Relaxed surfaces of Sn2Se3 (R-3m)

Miller indices refer to the conventional cell with roughly a = 4.0 Å, c = 28.1 Å. A slab's termination, or an adsorbate's site, needn't be the most stable one. Unless it was free, the lattice is the bulk crystal's, which may come from another functional.

A (0001) slab (6 Se and 4 Sn atoms), relaxed in r2SCAN+rVV10:
10
Lattice="3.9979 0 0 -1.999 3.4623 0 0 0 30.2274" pbc="T T F"
Se 0 0 7.129
Sn 1.999 1.154 8.604
Se 0 2.308 10.396
Sn 0 0 12.202
Se 1.999 1.154 13.681
Se 0 2.308 16.547
Sn 0 0 18.026
Se 1.999 1.154 19.831
Sn 0 2.308 21.623
Se 0 0 23.099

A (10-14) slab (15 Se and 10 Sn atoms), relaxed in r2SCAN+rVV10:
25
Lattice="3.9979 0 0 0 10.4653 0 0 0 29.2648" pbc="T T F"
Sn 0 4.828 7.297
Se 1.999 0.399 8.016
Se 0 7.305 8.481
Se 1.999 4.057 8.99
Sn 0 10.251 9.58
Sn 1.999 6.436 10.208
Se 0 1.994 11.187
Se 1.999 8.963 11.468
Se 0 5.585 11.935
Sn 1.999 1.124 12.804
Sn 0 7.896 13.279
Se 1.999 3.383 14.301
Se 0 0 14.632
Se 1.999 7.082 14.964
Sn 0 2.57 15.986
Sn 1.999 9.341 16.461
Se 0 4.88 17.33
Se 1.999 1.502 17.796
Se 0 8.472 18.078
Sn 1.999 4.029 19.057
Sn 0 0.215 19.685
Se 1.999 6.409 20.275
Se 0 3.16 20.784
Se 1.999 10.066 21.249
Sn 0 5.638 21.968

A (10-17) slab (18 Se and 12 Sn atoms), relaxed in r2SCAN+rVV10:
30
Lattice="3.9979 0 0 -1.999 12.3885 0 0 0 29.9292" pbc="T T F"
Se 1.999 4.344 7.153
Sn 1.999 10.729 7.944
Se 0 1.035 8.482
Sn 0 4.164 8.805
Se 0 6.732 9.729
Se 0 10.41 9.78
Sn 1.999 0.639 10.366
Se 1.999 3.393 10.952
Sn 1.999 6.328 11.54
Se 0 0.237 12.239
Se 1.999 8.889 12.468
Sn 0 2.816 12.975
Se 0 5.632 13.628
Sn 0 8.461 14.287
Se 1.999 2.439 14.81
Se 0 11.049 15.119
Sn 1.999 5.027 15.642
Se 1.999 7.856 16.301
Sn 1.999 10.673 16.954
Se 0 4.599 17.462
Se 0 0.863 17.69
Sn 0 7.16 18.389
Se 0 10.095 18.977
Sn 1.999 0.46 19.563
Se 1.999 3.078 20.149
Se 1.999 6.756 20.2
Sn 1.999 9.324 21.124
Se 0 0.064 21.447
Sn 0 2.759 21.985
Se 0 9.145 22.776

A (0 1 -1 11) slab (18 Se and 12 Sn atoms), relaxed in r2SCAN+rVV10:
30
Lattice="3.9979 0 0 1.999 15.7916 0 0 0 27.1003" pbc="T T F"
Se 3.998 3.516 7.16
Sn 1.999 5.386 7.54
Se 3.998 7.734 8.364
Se 1.999 0.791 9.257
Sn 1.999 9.47 9.357
Se 3.998 11.188 9.421
Sn 3.998 2.608 9.677
Se 1.999 4.688 10.265
Sn 3.998 6.648 11.093
Se 1.999 13.849 11.297
Se 1.999 8.416 11.769
Sn 3.998 15.655 11.802
Se 3.998 1.864 12.491
Sn 1.999 3.929 13.286
Se 3.998 11.04 13.37
Se 3.998 5.718 13.73
Sn 1.999 12.829 13.815
Se 3.998 14.894 14.61
Sn 3.998 1.103 15.298
Se 1.999 8.342 15.331
Se 1.999 2.909 15.803
Sn 3.998 10.11 16.007
Se 1.999 12.07 16.835
Sn 3.998 14.15 17.423
Se 3.998 5.57 17.68
Sn 1.999 7.288 17.744
Se 3.998 0.175 17.844
Se 3.998 9.024 18.736
Sn 1.999 11.372 19.56
Se 3.998 13.242 19.941

A (01-18) slab (18 Se and 12 Sn atoms), relaxed in r2SCAN+rVV10:
30
Lattice="3.9979 0 0 0 13.1702 0 0 0 27.9287" pbc="T T F"
Se 0 4.213 7.153
Sn 1.999 6.121 7.238
Se 0 8.584 7.713
Se 0 12.156 8.222
Sn 1.999 10.451 8.432
Se 1.999 1.854 9.656
Sn 0 3.712 9.779
Se 1.999 5.859 10.042
Sn 0 7.933 10.556
Se 1.999 9.779 10.981
Se 0 12.668 12.135
Sn 1.999 1.365 12.329
Se 0 3.442 12.686
Sn 1.999 5.587 13.148
Se 0 7.422 13.307
Se 1.999 10.244 14.621
Sn 0 12.079 14.78
Se 1.999 1.054 15.242
Sn 0 3.131 15.6
Se 1.999 4.998 15.793
Se 0 7.887 16.948
Sn 1.999 9.733 17.373
Se 0 11.807 17.887
Sn 1.999 0.784 18.15
Se 0 2.641 18.273
Sn 0 7.215 19.496
Se 1.999 5.51 19.707
Se 1.999 9.082 20.216
Sn 0 11.545 20.69
Se 1.999 0.283 20.776

A (01-15) slab (15 Se and 10 Sn atoms), relaxed in r2SCAN+rVV10:
25
Lattice="3.9979 0 0 1.999 11.0231 0 0 0 26.5816" pbc="T T F"
Se 1.999 7.594 6.963
Sn 3.998 1.495 7.323
Se 1.999 3.996 7.276
Sn 3.998 5.982 7.538
Se 3.998 10.651 7.667
Se 3.998 1.918 10.127
Sn 1.999 4.002 10.165
Se 3.998 5.89 10.173
Sn 3.998 10.772 10.354
Se 1.999 8.93 10.668
Se 1.999 4.117 12.939
Sn 3.998 2.286 13.221
Se 1.999 0.148 13.291
Sn 1.999 9.033 13.361
Se 3.998 7.203 13.642
Se 3.998 2.39 15.914
Sn 1.999 0.548 16.228
Se 1.999 5.43 16.408
Sn 3.998 7.317 16.417
Se 1.999 9.402 16.455
Se 1.999 0.669 18.915
Sn 1.999 5.338 19.044
Se 3.998 7.324 19.306
Sn 1.999 9.825 19.259
Se 3.998 3.726 19.618

A (1 2 -3 14) slab (30 Se and 20 Sn atoms), relaxed in r2SCAN+rVV10:
50
Lattice="10.5775 0 0 0 11.2029 0 0 0 26.2645" pbc="T T F"
Se 10.565 5.052 7.198
Sn 8.486 6.599 7.531
Se 5.761 8.986 8.037
Se 6.798 4.539 8.256
Sn 4.499 5.967 8.648
Se 1.755 0.262 9.031
Se 2.007 7.776 9.192
Sn 3.681 9.805 9.162
Se 2.986 3.727 9.387
Sn 0.673 5.074 9.672
Se 8.579 10.746 9.959
Sn 0.261 9.613 10.14
Se 9.135 6.958 10.243
Se 9.782 2.968 10.481
Sn 6.95 8.746 10.695
Sn 7.533 4.507 10.852
Se 5.315 6.27 11.305
Se 6.029 2.322 11.431
Se 4.678 10.102 11.539
Sn 3.72 3.73 11.965
Sn 3.084 7.886 12.221
Se 1.494 5.492 12.594
Se 0.853 9.453 12.685
Se 2.247 1.571 12.785
Sn 0.005 3.034 13.061
Sn 9.817 7.245 13.204
Se 7.575 8.708 13.48
Se 8.969 0.826 13.579
Se 8.328 4.787 13.67
Sn 6.738 2.392 14.043
Sn 6.102 6.549 14.3
Se 5.144 0.177 14.726
Se 3.793 7.957 14.834
Se 4.507 4.009 14.959
Sn 2.289 5.771 15.413
Sn 2.872 1.532 15.57
Se 0.04 7.31 15.783
Se 0.687 3.32 16.021
Sn 9.561 0.666 16.124
Se 1.243 10.736 16.305
Sn 9.149 5.204 16.592
Se 6.836 6.552 16.877
Sn 6.141 0.474 17.103
Se 7.815 2.503 17.073
Se 8.066 10.017 17.233
Sn 5.323 4.311 17.616
Se 3.024 5.739 18.008
Se 4.061 1.292 18.228
Sn 1.336 3.68 18.734
Se 9.834 5.227 19.067

A (01-12) slab (15 Se and 10 Sn atoms), relaxed in r2SCAN+rVV10:
25
Lattice="3.9979 0 0 0 9.6715 0 0 0 30.6475" pbc="T T F"
Se 0 1.856 7.019
Sn 1.999 0.51 8.085
Se 0 8.209 8.417
Sn 1.999 5.886 9.229
Se 0 4.211 10.137
Se 1.999 1.234 10.619
Sn 0 9.115 11.2
Se 1.999 7.089 11.795
Sn 0 5.128 12.655
Se 1.999 3.46 13.5
Se 0 0.391 13.816
Sn 1.999 8.392 14.603
Se 0 6.366 15.324
Sn 1.999 4.34 16.044
Se 0 2.67 16.831
Se 1.999 9.272 17.147
Sn 0 7.605 17.993
Se 1.999 5.643 18.852
Sn 0 3.618 19.448
Se 1.999 1.827 20.029
Se 0 8.521 20.511
Sn 1.999 6.846 21.419
Se 0 4.523 22.231
Sn 1.999 2.551 22.562
Se 0 1.205 23.628

A (02-27) slab (21 Se and 14 Sn atoms), relaxed in r2SCAN+rVV10:
35
Lattice="3.9979 0 0 1.999 20.4477 0 0 0 25.4727" pbc="T T F"
Se 3.998 20.029 6.92
Se 3.998 16.541 7.828
Sn 1.999 18.545 7.771
Sn 1.999 14.083 8.253
Se 1.999 9.148 8.498
Se 3.998 12.283 8.865
Sn 3.998 7.652 9.323
Se 1.999 5.641 9.406
Sn 3.998 3.307 9.93
Se 1.999 18.848 10.383
Se 1.999 1.516 10.469
Sn 3.998 16.983 10.66
Se 1.999 14.978 10.933
Sn 3.998 12.788 11.492
Se 3.998 8.028 11.927
Se 1.999 11.061 12.109
Sn 1.999 6.182 12.303
Se 3.998 4.068 12.736
Sn 1.999 1.954 13.17
Se 3.998 17.524 13.364
Se 3.998 0.109 13.545
Sn 1.999 15.797 13.98
Se 3.998 13.607 14.54
Sn 1.999 11.601 14.813
Se 1.999 6.62 15.004
Se 3.998 9.736 15.09
Sn 3.998 4.829 15.542
Sn 3.998 0.485 16.15
Se 1.999 2.496 16.066
Se 1.999 16.301 16.608
Se 3.998 19.436 16.975
Sn 3.998 14.501 17.22
Se 1.999 12.043 17.645
Sn 3.998 10.039 17.702
Se 1.999 8.555 18.553

A (1 2 -3 11) slab (27 Se and 18 Sn atoms), relaxed in r2SCAN+rVV10:
45
Lattice="10.5775 0 0 -3.7777 10.5468 0 0 0 25.0314" pbc="T T F"
Se 0.021 5.431 7.174
Sn -2.116 6.921 7.392
Se 5.763 9.364 7.655
Se 5.47 1.328 8.335
Se 6.82 4.911 8.334
Sn 4.522 6.403 8.499
Sn 3.665 10.3 8.65
Se 2.042 8.259 8.953
Se 1.75 0.807 9.416
Se 3.011 4.273 9.505
Sn 0.687 5.651 9.646
Sn 0.194 10.137 9.652
Se -1.421 7.61 10.026
Sn 6.947 9.418 10.32
Se -0.795 3.636 10.624
Sn 7.501 5.143 10.925
Se 8.397 0.253 11.013
Se 5.261 7.028 11.14
Se 6.04 3.102 11.93
Sn 3.038 8.689 11.865
Sn 3.797 4.603 12.047
Se 0.835 10.303 12.176
Se 1.511 6.379 12.516
Se 2.187 2.455 12.855
Sn -0.775 8.155 12.985
Se -3.018 9.656 13.101
Sn -0.016 4.069 13.167
Se 8.339 5.73 13.892
Se 8.981 1.959 14.019
Sn 6.098 7.615 14.107
Se 3.817 9.123 14.407
Sn 6.653 3.341 14.712
Se 4.443 5.149 15.005
Sn 2.828 2.621 15.379
Sn 2.335 7.108 15.386
Se 0.011 8.485 15.526
Se 5.049 1.405 15.615
Se 0.981 4.5 16.079
Sn -0.642 2.458 16.381
Sn -1.5 6.355 16.532
Se 1.329 0.884 16.697
Se 6.78 7.847 16.697
Se 7.837 3.394 17.377
Sn 5.138 5.837 17.639
Se 3.001 7.328 17.857

A (01-14) slab (30 Se and 20 Sn atoms), relaxed in r2SCAN+rVV10:
50
Lattice="3.9979 0 0 0 31.3958 0 0 0 24.853" pbc="T T F"
Se 0 19.734 7.085
Se 0 16.177 7.688
Se 1.999 8.715 7.835
Sn 1.999 18.176 7.797
Sn 1.999 13.666 7.93
Se 0 11.825 8.414
Se 1.999 5.171 8.586
Sn 0 7.179 8.581
Sn 0 2.576 8.875
Se 0 28.953 8.989
Se 1.999 0.791 9.322
Se 0 25.42 9.783
Sn 1.999 27.449 9.802
Sn 1.999 23.209 10.315
Se 1.999 18.264 10.422
Sn 0 16.384 10.547
Se 1.999 14.37 10.664
Se 0 21.366 10.78
Sn 0 12.143 11.075
Se 0 7.342 11.196
Sn 1.999 5.465 11.388
Se 1.999 10.375 11.568
Se 0 3.464 11.659
Sn 1.999 1.145 12.072
Se 1.999 27.79 12.421
Se 0 30.703 12.432
Sn 0 25.952 12.781
Se 1.999 23.633 13.194
Se 0 16.722 13.285
Sn 0 21.633 13.465
Se 1.999 19.755 13.657
Sn 1.999 14.954 13.778
Se 1.999 5.732 14.073
Se 0 12.727 14.189
Sn 1.999 10.714 14.306
Se 0 8.834 14.431
Sn 0 3.888 14.538
Se 1.999 1.677 15.07
Sn 0 31.045 15.051
Se 0 26.306 15.531
Se 1.999 29.54 15.864
Sn 1.999 24.521 15.979
Sn 1.999 19.918 16.272
Se 0 21.927 16.267
Se 1.999 15.273 16.439
Sn 0 13.431 16.923
Se 0 18.383 17.018
Sn 0 8.922 17.056
Se 1.999 10.92 17.165
Se 1.999 7.364 17.768

A (1 2 -3 17) slab (30 Se and 20 Sn atoms), relaxed in r2SCAN+rVV10:
50
Lattice="10.5775 0 0 3.7777 11.9667 0 0 0 24.1623" pbc="T T F"
Sn 10.994 11.272 7.133
Se 10.685 4.567 7.154
Sn 8.448 5.895 7.495
Se 9.613 8.94 7.544
Se 4.942 0.539 7.682
Se 6.872 3.686 8.285
Se 5.956 8.14 8.421
Sn 7.426 10.461 8.486
Se 5.078 11.662 8.534
Sn 4.612 5.187 8.652
Se 3.028 3.076 9.339
Se 12.776 7.312 9.327
Sn 3.807 9.599 9.399
Sn 11.367 4.564 9.614
Se 12.034 10.972 9.74
Sn 10.569 8.767 10.071
Se 9.041 6.362 10.289
Se 9.915 2.396 10.389
Sn 7.597 3.721 10.831
Se 8.285 10.114 10.945
Sn 6.784 7.859 11.145
Se 5.252 5.489 11.386
Se 6.103 1.546 11.458
Se 4.568 9.34 11.892
Sn 3.836 2.999 11.951
Sn 2.964 7.149 12.211
Se 2.231 0.808 12.27
Se 11.274 8.602 12.704
Se 1.548 4.659 12.777
Sn 10.593 2.289 13.017
Se 9.093 0.034 13.217
Sn 9.78 6.426 13.332
Se 7.462 7.751 13.774
Se 8.336 3.786 13.873
Sn 6.808 1.38 14.091
Se 9.121 11.142 14.422
Sn 6.01 5.584 14.548
Sn 2.993 0.548 14.763
Se 4.602 2.835 14.835
Se 3.772 7.071 14.823
Sn 2.188 4.961 15.51
Se 5.5 10.452 15.628
Se 0.844 2.007 15.742
Sn 13.729 11.653 15.676
Se 10.506 6.462 15.877
Se 12.436 9.608 16.48
Se 7.764 1.208 16.618
Sn 8.929 4.252 16.667
Se 6.692 5.581 17.008
Sn 10.161 10.843 17.03
